Relaxed structures from a DFT study of interstitial H in amorphous In-Ga-Zn oxide (In:Ga:Zn = 4:1:1)

They can include metastable forms and reference structures, such as a clean host or a free molecule. Learned potentials proposed many of the starting structures, and made any amorphous part.

A periodic cell (Ga12HIn48O102Zn12, charge -1), relaxed in r2SCAN:
175
Lattice="13.2307 0 0 0 13.2307 0 0 0 13.2307" pbc="T T T"
O 6.065 7.056 0.025
Ga 2.556 9.935 0.148
O 12.952 2.395 0.319
O 0.743 9.744 0.265
In 8.001 0.219 0.361
In 7.248 8.756 0.435
O 6.34 12.269 0.359
O 11.041 4.718 0.502
O 3.46 2.123 0.568
Ga 11.136 2.925 0.559
In 9.42 6.035 0.642
Ga 12.693 8.377 0.838
In 4.55 5.842 0.945
In 12.871 11.414 0.91
O 11.461 9.817 1.092
O 8.661 10.151 1.13
In 7.177 3.686 1.187
O 1.067 12.96 1.242
In 1.757 3.406 1.323
O 11.122 7.185 1.401
O 11.4 12.861 1.406
O 3.723 12.956 1.587
O 3.348 10.359 1.732
Zn 5.082 11.571 1.672
O 0.404 5.132 1.823
O 8.333 7.475 1.936
Ga 4.493 1.321 1.976
O 6.24 1.987 2.132
O 3.193 4.689 2.141
O 6.125 9.818 2.089
In 12.802 1.101 2.158
O 3.585 7.284 2.192
O 10.945 2.33 2.301
O 8.683 4.607 2.263
In 9.993 8.83 2.302
Zn 1.889 6.367 2.398
O 0.411 7.747 2.384
O 5.967 5.14 2.531
O 8.4 13.083 2.455
Zn 2.212 11.789 2.576
In 7.588 11.071 2.918
In 4.462 8.937 2.967
O 0.942 2.418 3.057
In 12.079 6.258 3.126
O 0.37 10.855 3.067
In 10.343 12.49 3.155
O 5.842 12.577 3.32
O 3.834 2.13 3.454
In 7.478 6.362 3.457
In 10.031 3.559 3.701
In 4.677 3.991 3.723
O 9.598 10.515 3.655
In 7.093 1.081 3.916
O 11.369 8.242 3.872
O 12.127 0.148 4.015
In 0.076 9.051 4.015
O 10.462 5.488 4.236
O 5.873 7.833 4.345
O 1.953 12.655 4.267
O 3.822 10.212 4.455
In 2.345 1.359 4.562
O 8.537 2.472 4.643
Zn 0.128 3.586 4.64
O 0.185 5.559 4.678
O 8.603 7.845 4.868
O 6.899 10.765 5.018
In 0.155 11.94 4.959
O 5.945 2.756 5.054
In 5.017 11.887 5.138
O 9.598 12.965 5.082
O 3.868 5.155 5.194
O 7.516 5.322 5.24
Zn 4.595 6.829 5.233
O 1.501 8.052 5.195
O 11.551 2.938 5.326
In 10.344 9.255 5.425
O 12.268 10.204 5.631
In 11.176 0.891 5.804
O 1.331 2.592 5.752
Ga 7.531 3.571 5.805
O 6.644 0.157 5.898
In 7.098 8.874 5.855
O 3.814 0.289 5.989
In 9.358 6.16 6.035
Ga 0.901 6.514 6.091
In 2.87 9.413 6.129
In 8.219 12.029 6.269
O 1.487 10.913 6.629
O 10.669 7.594 6.704
O 8.879 10.041 6.724
In 5.301 1.634 6.788
O 3.793 7.673 6.782
O 12.562 12.829 6.784
O 9.349 4.247 6.958
Zn 3.609 4.81 7.038
O 4.357 10.883 6.991
O 1.622 5.109 7.163
In 2.732 12.379 7.44
In 11.184 3.426 7.467
Zn 12.861 10.836 7.515
O 10.212 1.501 7.574
O 3.847 2.957 7.578
O 6.911 3.401 7.577
In 1.663 2.818 7.74
O 0.345 7.25 7.748
O 6.358 8.665 7.856
O 8.17 6.292 8.098
O 12.825 2.383 8.167
O 8.627 12.231 8.339
O 1.95 0.833 8.418
In 11.702 7.791 8.404
O 12.074 5.163 8.499
Ga 8.181 4.471 8.564
In 4.667 7.314 8.623
O 11.455 9.911 8.627
Zn 9.467 10.388 8.585
In 12.936 0.435 8.764
O 5.381 0.993 8.796
O 4.283 5.33 8.82
Ga 0.721 5.555 8.77
Ga 9.636 0.458 8.943
In 5.071 10.517 8.887
Zn 5.367 3.549 9.022
Ga 7.575 7.745 9.003
O 0.406 11.792 9.203
O 3.449 11.932 9.407
Zn 6.917 0.076 9.503
O 1.435 3.826 9.602
O 9.68 4.045 9.75
O 8.816 8.887 9.651
O 4.064 8.919 9.787
O 11.102 12.963 9.805
In 3.528 0.943 9.923
O 8.393 1.215 10.066
O 7.009 4.126 10.145
Ga 11.135 5.123 10.122
O 1.67 6.381 10.132
O 6.329 11.571 10.087
O 10.925 6.991 10.214
O 6.3 7.155 10.229
O 0.779 9.609 10.426
Zn 2.001 11.087 10.356
In 12.242 10.77 10.499
O 4.194 2.992 10.579
H 12.413 1.52 10.848
In 2.974 4.774 10.752
Ga 9.827 8.251 11.094
O 1.864 1.109 11.302
In 0.486 2.731 11.328
In 8.56 2.955 11.303
O 12.296 4.385 11.281
In 1.315 7.946 11.372
O 10.729 9.761 11.526
In 6.507 5.546 11.681
In 4.799 8.078 11.659
O 4.542 0.396 11.753
O 4.25 5.989 11.822
In 11.086 0.288 11.923
In 5.304 11.651 11.911
O 12.502 12.046 12.134
O 2.997 11.352 12.209
In 5.086 2.332 12.352
O 5.844 9.694 12.354
O 10.107 2.044 12.54
O 1.61 4.203 12.51
O 8.823 7.605 12.454
O 9.393 12.443 12.488
O 13.06 7.278 12.622
O 2.949 8.349 12.574
O 8.237 4.691 12.655
O 7.224 2.014 12.778
In 2.576 0.171 13.012
Zn 10.004 10.705 13.049
In 12.953 5.281 13.057
O 5.559 4.183 13.172

A periodic cell (Ga12HIn48O102Zn12, charge -1), relaxed in HSE06:
175
Lattice="13.2307 0 0 0 13.2307 0 0 0 13.2307" pbc="T T T"
O 6.066 7.046 0.02
Ga 2.56 9.947 0.154
O 12.959 2.387 0.302
O 0.752 9.763 0.306
In 7.945 0.211 0.407
O 11.039 4.724 0.437
In 7.245 8.739 0.442
O 6.309 12.255 0.374
Ga 11.155 2.935 0.522
O 3.476 2.134 0.565
In 9.421 6.023 0.642
Ga 12.707 8.378 0.853
In 12.853 11.416 0.911
In 4.566 5.836 0.951
O 11.464 9.804 1.087
O 8.655 10.12 1.136
In 7.174 3.68 1.183
O 1.054 12.95 1.228
In 1.756 3.424 1.318
O 11.129 7.172 1.413
O 11.4 12.845 1.449
O 3.711 12.984 1.617
O 3.35 10.37 1.741
Zn 5.064 11.584 1.706
O 0.406 5.141 1.801
O 8.339 7.455 1.943
Ga 4.493 1.349 1.974
O 6.256 1.962 2.126
O 3.194 4.701 2.13
O 6.132 9.808 2.1
In 12.789 1.102 2.151
O 8.685 4.587 2.239
O 3.602 7.297 2.172
O 10.954 2.355 2.266
In 9.998 8.819 2.292
Zn 1.895 6.382 2.374
O 0.409 7.75 2.405
O 5.969 5.126 2.539
O 8.39 13.059 2.478
Zn 2.183 11.796 2.58
In 7.587 11.049 2.932
O 0.943 2.407 3.028
In 4.469 8.94 2.965
In 12.083 6.264 3.134
O 0.362 10.853 3.092
In 10.337 12.477 3.178
O 5.852 12.553 3.344
O 3.84 2.157 3.452
In 7.467 6.365 3.459
O 9.593 10.503 3.647
In 10.023 3.546 3.678
In 4.674 4.007 3.738
In 7.082 1.073 3.923
O 11.365 8.249 3.87
O 12.119 0.152 4.023
In 0.063 9.056 4.028
O 10.48 5.46 4.221
O 5.885 7.829 4.344
O 1.92 12.675 4.274
In 2.345 1.364 4.529
O 3.845 10.192 4.473
O 8.53 2.47 4.622
Zn 0.137 3.589 4.653
O 0.172 5.572 4.691
O 8.606 7.832 4.879
O 6.91 10.755 5.036
In 0.137 11.945 4.966
O 5.945 2.746 5.058
O 9.617 12.951 5.102
O 3.92 5.177 5.206
O 7.552 5.303 5.215
O 1.467 8.078 5.233
In 5.034 11.872 5.155
O 11.559 2.919 5.306
Zn 4.595 6.871 5.271
In 10.345 9.247 5.423
O 12.258 10.212 5.634
O 1.431 2.659 5.719
In 11.186 0.885 5.816
Ga 7.532 3.562 5.797
O 6.651 0.151 5.895
In 7.116 8.866 5.854
O 3.821 0.277 5.973
In 9.377 6.143 6.016
Ga 0.877 6.527 6.109
In 2.855 9.436 6.132
In 8.226 12.026 6.267
O 1.492 10.934 6.648
O 10.665 7.586 6.698
O 8.894 10.046 6.715
In 5.29 1.625 6.78
O 3.779 7.713 6.798
O 12.564 12.832 6.797
O 9.377 4.253 6.96
Zn 3.588 4.808 7.034
O 4.354 10.893 7.003
O 1.616 5.128 7.167
In 11.203 3.425 7.432
In 2.739 12.4 7.433
Zn 12.849 10.862 7.526
O 10.219 1.513 7.568
O 3.863 2.962 7.576
O 6.933 3.403 7.571
In 1.678 2.803 7.726
O 0.304 7.231 7.771
O 6.371 8.618 7.829
O 12.848 2.358 8.054
O 8.181 6.276 8.095
O 8.625 12.237 8.328
O 1.961 0.835 8.429
In 11.674 7.793 8.402
O 12.073 5.121 8.503
Ga 8.196 4.466 8.561
In 4.683 7.322 8.612
O 11.457 9.905 8.64
Zn 9.458 10.379 8.584
In 12.923 0.46 8.79
O 5.354 0.958 8.768
O 4.281 5.352 8.809
Ga 0.71 5.535 8.777
Ga 9.608 0.482 8.927
In 5.025 10.535 8.903
Zn 5.366 3.576 9.009
Ga 7.575 7.72 8.995
O 0.359 11.812 9.243
O 3.419 11.933 9.401
Zn 6.894 0.073 9.505
O 1.451 3.814 9.586
O 8.814 8.862 9.641
O 9.665 4.056 9.775
O 4.092 8.907 9.786
O 11.068 13.019 9.813
In 3.537 0.942 9.935
O 8.366 1.223 10.056
O 7.005 4.125 10.145
Ga 11.138 5.108 10.121
O 1.647 6.363 10.148
O 6.294 11.566 10.091
O 10.926 6.983 10.206
O 6.305 7.144 10.231
Zn 1.972 11.128 10.376
O 0.778 9.627 10.477
In 12.233 10.748 10.517
O 4.202 2.999 10.577
H 12.518 1.516 10.716
In 2.976 4.776 10.744
Ga 9.82 8.238 11.091
O 1.905 1.112 11.332
In 0.511 2.725 11.333
In 8.55 2.955 11.303
O 12.332 4.397 11.263
In 1.327 7.942 11.362
O 10.692 9.769 11.51
O 4.577 0.4 11.748
In 6.501 5.536 11.678
In 4.809 8.07 11.66
O 4.248 5.986 11.822
In 11.014 0.265 11.905
In 5.306 11.639 11.924
O 12.421 12.038 12.146
O 3.011 11.371 12.228
In 5.086 2.338 12.344
O 5.85 9.68 12.359
O 10.158 2.067 12.469
O 1.613 4.196 12.507
O 8.84 7.598 12.468
O 2.954 8.383 12.544
O 9.345 12.457 12.543
O 13.102 7.286 12.643
O 8.221 4.688 12.654
O 7.234 2.009 12.792
In 2.593 0.177 13.035
In 12.959 5.289 13.039
Zn 9.979 10.701 13.048
O 5.562 4.177 13.175

A periodic cell (Ga12HIn48O102Zn12, charge -1), relaxed in r2SCAN:
175
Lattice="13.2307 0 0 0 13.2307 0 0 0 13.2307" pbc="T T T"
O 12.547 1.943 0.002
Ga 2.576 9.913 0.137
In 8.044 0.272 0.336
O 0.763 9.691 0.266
In 7.277 8.748 0.404
O 6.385 12.292 0.381
Ga 10.977 2.867 0.53
O 11.044 4.655 0.502
O 3.53 2.051 0.646
In 9.437 6.015 0.634
Ga 12.718 8.329 0.85
In 12.905 11.357 0.94
In 4.585 5.885 0.962
O 11.489 9.762 1.097
O 8.699 10.113 1.123
In 7.167 3.707 1.18
O 1.066 12.939 1.258
In 1.958 3.37 1.409
O 11.14 7.129 1.419
O 11.385 12.773 1.432
O 3.715 12.878 1.541
O 3.354 10.318 1.727
Zn 5.106 11.543 1.656
O 0.431 5.072 1.861
O 8.347 7.471 1.925
Ga 4.628 1.131 2.12
In 12.769 1.067 2.092
O 6.141 9.858 2.086
O 6.293 2.04 2.175
O 3.245 4.753 2.193
O 3.585 7.323 2.16
O 10.917 2.295 2.291
O 8.704 4.601 2.254
In 10.027 8.793 2.312
Zn 1.903 6.365 2.406
O 0.422 7.716 2.409
O 5.995 5.17 2.541
O 8.377 13.051 2.49
Zn 2.238 11.768 2.572
In 7.68 11.03 2.855
O 0.908 2.384 2.969
In 4.479 8.947 2.97
O 0.402 10.83 3.076
In 12.09 6.237 3.158
In 10.358 12.505 3.204
O 5.622 12.872 3.304
O 3.792 2.164 3.376
In 7.521 6.363 3.461
In 10.049 3.561 3.699
In 4.723 3.975 3.725
O 9.65 10.505 3.654
In 7.138 1.114 3.94
O 11.385 8.225 3.893
O 12.163 0.159 4.02
In 0.089 9.035 4.035
O 10.441 5.499 4.25
O 5.899 7.876 4.326
O 1.988 12.639 4.271
O 3.851 10.245 4.445
In 2.359 1.347 4.531
Zn 0.146 3.591 4.617
O 8.56 2.498 4.674
O 0.179 5.57 4.713
O 8.612 7.874 4.866
O 6.912 10.857 4.909
In 0.176 11.933 4.956
O 5.957 2.762 5.065
In 5.007 11.952 5.114
O 9.645 13.005 5.119
O 3.939 5.168 5.194
Zn 4.659 6.837 5.229
O 1.521 8.062 5.219
O 11.57 2.947 5.274
O 7.511 5.348 5.256
In 10.358 9.27 5.433
O 1.544 2.781 5.633
O 12.283 10.207 5.637
In 11.252 0.909 5.846
Ga 7.543 3.595 5.82
In 7.102 8.954 5.811
O 6.656 0.171 5.909
O 3.808 0.331 6
In 9.352 6.189 6.057
Ga 0.915 6.528 6.114
In 2.907 9.437 6.122
In 8.241 12.079 6.28
O 1.509 10.917 6.632
O 10.649 7.63 6.742
O 8.855 10.08 6.697
In 5.311 1.653 6.799
O 3.836 7.696 6.761
O 12.615 12.826 6.797
O 9.361 4.262 6.963
Zn 3.638 4.841 7.028
O 4.389 10.921 6.973
O 1.656 5.145 7.186
In 11.203 3.45 7.432
In 2.729 12.402 7.443
Zn 12.882 10.876 7.53
O 10.284 1.498 7.639
O 3.888 2.997 7.597
O 6.927 3.41 7.585
In 1.71 2.841 7.673
O 12.891 2.35 7.838
O 0.33 7.242 7.772
O 6.388 8.692 7.827
O 8.173 6.299 8.094
O 1.973 0.872 8.415
In 11.714 7.847 8.426
O 8.687 12.248 8.351
O 12.078 5.122 8.518
Ga 8.192 4.483 8.572
In 4.705 7.337 8.6
O 11.451 9.961 8.619
Zn 9.464 10.406 8.575
In 12.957 0.512 8.798
O 5.371 0.99 8.793
O 4.282 5.361 8.828
Ga 0.709 5.54 8.783
In 5.068 10.55 8.882
Ga 9.677 0.466 9.021
Zn 5.362 3.555 9.03
Ga 7.592 7.768 8.984
O 0.412 11.84 9.211
O 3.438 11.934 9.4
Zn 6.91 0.087 9.501
O 1.438 3.805 9.581
O 8.845 8.891 9.639
O 9.66 4.071 9.786
O 4.077 8.935 9.761
In 3.53 0.943 9.937
O 11.128 13.024 9.949
O 8.358 1.239 10.039
O 6.986 4.147 10.135
Ga 11.141 5.121 10.141
O 6.343 11.577 10.086
O 1.614 6.347 10.185
O 10.952 6.997 10.216
O 6.315 7.181 10.216
H 12.554 1.625 10.425
O 0.741 9.619 10.403
Zn 1.985 11.097 10.366
In 12.223 10.844 10.498
O 4.187 2.996 10.6
In 2.989 4.782 10.704
Ga 9.851 8.258 11.091
O 1.876 1.083 11.326
In 0.493 2.697 11.307
In 8.484 2.957 11.289
O 12.306 4.373 11.296
In 1.274 7.964 11.37
O 10.754 9.763 11.526
In 4.798 8.097 11.633
O 4.551 0.387 11.747
In 6.481 5.553 11.671
O 4.244 5.998 11.798
In 5.334 11.67 11.924
In 11.187 0.327 12.132
O 3.003 11.331 12.2
O 12.561 12.027 12.178
In 5.04 2.334 12.403
O 5.851 9.705 12.361
O 8.853 7.604 12.452
O 2.947 8.34 12.532
O 9.447 12.439 12.535
O 9.865 1.97 12.603
O 1.559 4.047 12.61
O 8.215 4.703 12.655
O 13.086 7.216 12.654
O 7.144 2.024 12.77
In 2.589 0.152 13.025
In 12.972 5.22 13.101
Zn 10.049 10.7 13.06
O 5.534 4.217 13.184
O 6.069 7.079 13.229

A periodic cell (Ga12HIn48O102Zn12, charge -1), relaxed in HSE06:
175
Lattice="13.2307 0 0 0 13.2307 0 0 0 13.2307" pbc="T T T"
Ga 2.591 9.925 0.138
In 8.022 0.275 0.346
O 0.787 9.703 0.303
O 11.026 4.641 0.45
In 7.287 8.735 0.393
O 6.371 12.301 0.381
Ga 10.954 2.854 0.525
In 9.435 6.001 0.636
O 3.546 2.061 0.657
Ga 12.749 8.324 0.862
In 12.898 11.351 0.944
In 4.606 5.891 0.982
O 11.505 9.738 1.087
O 8.709 10.083 1.115
In 7.155 3.706 1.174
O 1.055 12.931 1.239
In 1.961 3.373 1.435
O 11.15 7.106 1.42
O 11.388 12.741 1.479
O 3.702 12.903 1.559
O 3.37 10.334 1.729
Zn 5.108 11.575 1.684
O 0.405 5.092 1.896
O 8.355 7.457 1.927
In 12.75 1.056 2.085
Ga 4.618 1.155 2.131
O 6.151 9.871 2.084
O 6.291 2.046 2.188
O 8.698 4.583 2.237
O 3.245 4.768 2.184
O 3.605 7.335 2.158
O 10.92 2.312 2.291
In 10.046 8.774 2.287
Zn 1.907 6.377 2.398
O 0.428 7.727 2.43
O 5.998 5.167 2.55
O 8.36 13.024 2.5
Zn 2.22 11.778 2.573
O 0.903 2.362 2.948
In 7.706 10.996 2.851
In 4.494 8.961 2.958
O 0.399 10.827 3.095
In 12.099 6.237 3.165
In 10.348 12.491 3.221
O 5.595 12.896 3.325
O 3.782 2.191 3.387
In 7.521 6.365 3.461
O 9.657 10.485 3.638
In 10.033 3.551 3.696
In 4.729 3.984 3.731
In 7.125 1.106 3.94
O 11.385 8.225 3.885
O 12.147 0.157 4.03
In 0.078 9.04 4.043
O 10.458 5.474 4.239
O 5.908 7.877 4.314
O 1.954 12.659 4.272
In 2.34 1.356 4.507
O 3.875 10.233 4.456
O 8.546 2.489 4.662
Zn 0.13 3.599 4.652
O 0.156 5.579 4.745
O 8.613 7.857 4.87
O 6.923 10.851 4.903
In 0.158 11.937 4.955
O 5.952 2.757 5.075
In 5.02 11.943 5.119
O 9.645 12.991 5.125
O 3.977 5.184 5.187
O 7.548 5.325 5.233
Zn 4.649 6.874 5.238
O 11.561 2.927 5.284
O 1.489 8.085 5.253
In 10.356 9.256 5.42
O 1.528 2.757 5.642
O 12.269 10.214 5.631
In 11.244 0.896 5.849
Ga 7.541 3.584 5.818
In 7.118 8.95 5.792
O 6.652 0.159 5.909
O 3.8 0.315 5.986
In 9.369 6.169 6.043
Ga 0.892 6.541 6.134
In 2.896 9.456 6.115
In 8.242 12.076 6.279
O 1.512 10.93 6.641
O 10.643 7.624 6.729
O 8.866 10.085 6.677
In 5.28 1.638 6.773
O 3.828 7.731 6.76
O 12.612 12.829 6.802
O 9.389 4.262 6.97
Zn 3.621 4.831 7.005
O 4.386 10.933 6.979
O 1.65 5.155 7.189
In 11.215 3.433 7.426
In 2.725 12.416 7.432
Zn 12.872 10.885 7.532
O 10.289 1.498 7.63
O 3.878 2.995 7.576
O 6.953 3.412 7.583
In 1.706 2.827 7.678
O 0.29 7.226 7.789
O 6.413 8.643 7.783
O 12.896 2.345 7.863
O 8.199 6.283 8.09
O 8.702 12.25 8.336
O 1.978 0.868 8.425
In 11.68 7.839 8.42
O 12.08 5.089 8.525
Ga 8.214 4.479 8.573
In 4.739 7.355 8.57
O 11.46 9.946 8.63
Zn 9.468 10.398 8.564
In 12.945 0.509 8.809
O 5.354 1.025 8.777
O 4.321 5.379 8.779
Ga 0.698 5.532 8.786
In 5.028 10.581 8.891
Ga 9.662 0.483 9.015
Zn 5.398 3.507 9.006
Ga 7.604 7.748 8.964
O 0.376 11.839 9.24
O 3.412 11.945 9.388
Zn 6.885 0.115 9.506
O 1.473 3.812 9.58
O 8.849 8.873 9.622
O 4.118 8.931 9.743
O 9.656 4.075 9.812
In 3.528 0.946 9.947
O 8.34 1.253 10.028
O 11.117 13.093 9.959
O 6.991 4.147 10.137
Ga 11.148 5.108 10.147
O 6.304 11.603 10.078
O 1.634 6.352 10.162
O 10.948 6.988 10.207
O 6.331 7.178 10.203
H 12.604 1.634 10.438
Zn 1.972 11.12 10.384
O 0.759 9.62 10.459
In 12.231 10.804 10.519
O 4.202 3.005 10.59
In 3.071 4.824 10.573
Ga 9.841 8.245 11.084
In 0.521 2.715 11.312
In 8.467 2.961 11.296
O 12.346 4.402 11.288
O 1.903 1.096 11.35
In 1.303 7.942 11.371
O 10.726 9.759 11.509
In 4.822 8.102 11.618
O 4.569 0.399 11.738
In 6.473 5.552 11.662
O 4.261 6.008 11.751
In 5.341 11.673 11.934
In 11.166 0.338 12.119
O 3.023 11.35 12.211
O 12.482 11.991 12.195
O 5.878 9.705 12.343
In 5.024 2.35 12.403
O 8.861 7.593 12.457
O 2.972 8.373 12.502
O 9.829 1.975 12.603
O 9.439 12.461 12.572
O 1.491 4 12.693
O 8.189 4.709 12.659
O 13.151 7.203 12.686
O 7.123 2.026 12.784
In 2.603 0.163 13.042
In 12.961 5.212 13.127
Zn 10.053 10.71 13.051
O 12.484 1.884 13.222
O 5.524 4.23 13.188
O 6.06 7.084 13.222
